Relaxed point defects in Ca3Se2As2AlAg (P2/m)

Each is one defect in a periodic cell, named by the atoms that it adds and removes. Nearby atoms may have rearranged, and its site needn't be the most stable one. Unless it was free, the lattice is the bulk crystal's, which may come from another functional.

One Se vacancy (Ag8Al8As16Ca24Se15), relaxed in HSE06:
71
Lattice="7.3701 -8.3742 0.0092 7.3701 8.3742 0.0092 -2.4392 0 13.8989" pbc="T T T"
Ca 7.374 -4.187 0.011
Ca 3.689 -2.083 0.019
Ca 11.062 -2.097 0.017
Ca 0.007 0 0.003
Ca 7.378 0 0.013
Ca 3.689 2.083 0.019
Ca 11.062 2.097 0.017
Ca 7.374 4.187 0.011
Se 8.619 -6.283 1.725
Se 4.916 -4.165 1.719
Se 8.605 -2.092 1.723
Se 12.289 0 1.726
Se 8.605 2.092 1.723
Se 4.916 4.165 1.719
Se 8.619 6.283 1.725
Ca 6.184 -6.278 3.405
Ca 6.187 -2.082 3.396
Ca 9.795 0 3.449
Ca 6.187 2.082 3.396
Ca 6.184 6.278 3.405
Ca 9.795 -4.183 3.455
Ca 2.403 0 3.455
Ca 9.795 4.183 3.455
As 3.819 -2.086 5.128
As 3.819 2.086 5.128
As 11.193 -2.094 5.163
As 11.193 2.094 5.163
As 7.206 -4.175 5.281
As -0.157 0 5.274
As 7.207 0 5.27
As 7.206 4.175 5.281
Ag 1.322 -2.105 5.975
Ag 8.696 -2.082 5.991
Ag 1.322 2.105 5.975
Ag 8.696 2.082 5.991
Al 4.874 -4.181 6.132
Al 4.879 0 6.118
Al 12.251 0 6.143
Al 4.874 4.181 6.132
Al 7.426 -4.186 7.79
Al 0.058 0 7.782
Al 7.432 0 7.786
Al 7.426 4.186 7.79
Ag 3.617 -2.089 7.915
Ag 10.986 -2.099 7.946
Ag 3.617 2.089 7.915
Ag 10.986 2.099 7.946
As 5.095 -4.18 8.643
As 5.099 0 8.632
As 12.467 0 8.649
As 5.095 4.18 8.643
As 1.119 -2.091 8.754
As 8.487 -2.097 8.773
As 1.119 2.091 8.754
As 8.487 2.097 8.773
Ca 6.124 -6.281 10.519
Ca 2.512 -4.182 10.471
Ca 6.123 -2.094 10.523
Ca 2.513 0 10.469
Ca 9.882 0 10.48
Ca 6.123 2.094 10.523
Ca 2.512 4.182 10.471
Ca 6.124 6.281 10.519
Se 3.698 -6.281 12.2
Se 7.4 -4.201 12.215
Se 3.696 -2.085 12.213
Se 0.04 0 12.208
Se 7.39 0 12.215
Se 3.696 2.085 12.213
Se 7.4 4.201 12.215
Se 3.698 6.281 12.2
